Relaxed structures: Si0.3125Ge0.5625Sn0.125/Si0.71875Ge0.28125 on Si0.75Ge0.25(001)

Each layer is strained to the substrate's lattice, and an alloy is one quasirandom cell.

Bulk Si0.3125Ge0.5625Sn0.125, strained in its (001) plane (18 Ge, 10 Si and 4 Sn atoms), relaxed in r2SCAN+rVV10:
32
Lattice="7.7584 0 0 0 7.7584 0 0 0 11.6742" pbc="T T T"
Sn 3.778 3.899 0.615
Ge 0.116 4.018 0.724
Ge 3.884 7.715 0.734
Si 7.741 7.651 0.831
Ge 1.926 7.729 2.175
Si 5.823 7.72 2.19
Si 1.886 3.913 2.271
Sn 5.877 3.897 2.286
Ge 1.923 1.93 3.609
Ge 5.824 1.792 3.717
Ge 1.912 5.833 3.665
Ge 5.834 5.952 3.778
Ge 0.03 1.886 5.125
Ge 3.84 1.872 5.129
Si 0.033 5.86 5.116
Ge 3.834 5.878 5.125
Ge 0.086 3.91 6.478
Ge 3.799 3.896 6.487
Ge 0.029 7.715 6.579
Si 3.853 7.73 6.592
Ge 1.948 3.917 8.048
Sn 5.819 3.938 8.041
Ge 1.958 7.734 8.01
Ge 5.804 7.694 7.984
Si 1.992 1.909 9.353
Ge 5.759 1.827 9.452
Si 1.93 5.875 9.493
Si 5.85 5.935 9.595
Ge 3.818 1.805 10.837
Si 3.862 5.941 10.829
Sn 0.051 1.894 10.969
Si 0.039 5.902 10.951

A superlattice of the two layers (39 Ge, 51 Si and 6 Sn atoms), relaxed in r2SCAN:
96
Lattice="7.7584 0 0 0 7.7584 0 0 0 33.9722" pbc="T T T"
Si 7.727 0.012 0.744
Ge 0.11 3.869 0.694
Sn 3.771 3.869 0.668
Ge 3.925 0.004 0.751
Ge 1.911 0.015 2.129
Si 5.857 0.003 2.193
Si 1.856 3.868 2.282
Sn 5.897 3.879 2.3
Ge 1.92 1.916 3.642
Ge 1.883 5.846 3.607
Ge 5.824 1.798 3.755
Ge 5.863 5.963 3.75
Si 0.041 5.869 5.115
Ge 3.828 5.888 5.07
Ge 0.03 1.885 5.154
Ge 3.839 1.872 5.15
Ge 0.088 3.92 6.485
Ge 3.797 3.918 6.475
Ge 0.03 7.71 6.596
Si 3.852 7.717 6.584
Sn 5.814 3.946 8.045
Ge 1.968 7.728 8.015
Ge 5.797 7.686 7.988
Ge 1.953 3.923 8.05
Si 1.996 1.908 9.354
Ge 5.75 1.825 9.458
Si 1.934 5.875 9.501
Si 5.842 5.938 9.608
Si 3.858 5.94 10.846
Ge 3.811 1.806 10.855
Si 0.04 5.911 10.949
Sn 0.052 1.887 10.973
Sn 3.778 3.901 12.312
Ge 0.114 4.027 12.38
Ge 3.871 7.71 12.43
Si 7.752 7.644 12.522
Si 1.864 3.926 13.944
Ge 1.923 7.714 13.903
Si 5.823 7.712 13.865
Sn 5.895 3.905 13.962
Ge 1.9 1.957 15.287
Ge 5.839 1.789 15.372
Ge 1.904 5.803 15.402
Ge 5.837 5.955 15.465
Ge 0.016 1.893 16.822
Ge 3.849 1.941 16.75
Ge 3.859 5.816 16.838
Si 0.005 5.855 16.854
Ge 3.838 0.023 18.247
Si 3.885 3.856 18.185
Si 7.744 3.889 18.161
Si 0.03 7.739 18.249
Si 5.822 3.848 19.531
Si 1.929 3.871 19.518
Si 1.909 0.003 19.645
Si 5.839 0.029 19.565
Si 5.828 1.946 20.928
Si 1.926 1.973 20.929
Si 1.933 5.781 20.92
Ge 5.82 5.811 20.917
Si 0.002 1.973 22.288
Si 3.873 1.969 22.264
Si 0.026 5.783 22.294
Si 3.849 5.786 22.277
Si 3.893 3.879 23.639
Ge 3.837 7.755 23.638
Ge 0.042 0 23.657
Si 7.744 3.878 23.66
Ge 1.947 3.88 25.042
Si 5.812 3.885 24.991
Ge 5.811 7.751 25.049
Si 1.949 7.755 25.099
Si 1.968 1.932 26.43
Ge 5.79 1.988 26.425
Si 1.945 5.824 26.454
Ge 5.816 5.767 26.452
Ge 0.03 1.96 27.816
Si 3.852 1.975 27.82
Si 0.026 5.796 27.822
Si 3.856 5.783 27.827
Si 7.756 7.736 29.144
Ge 3.885 0.002 29.179
Si 0.025 3.899 29.223
Si 3.858 3.877 29.216
Si 5.871 0.017 30.529
Si 5.825 3.859 30.539
Si 1.891 7.753 30.511
Si 1.939 3.883 30.609
Si 1.919 1.885 31.897
Si 5.853 1.928 31.901
Ge 5.85 5.827 31.919
Si 1.92 5.872 31.91
Si 3.882 1.823 33.185
Si 3.854 5.93 33.219
Si 0.014 1.905 33.299
Si 0.039 5.855 33.334
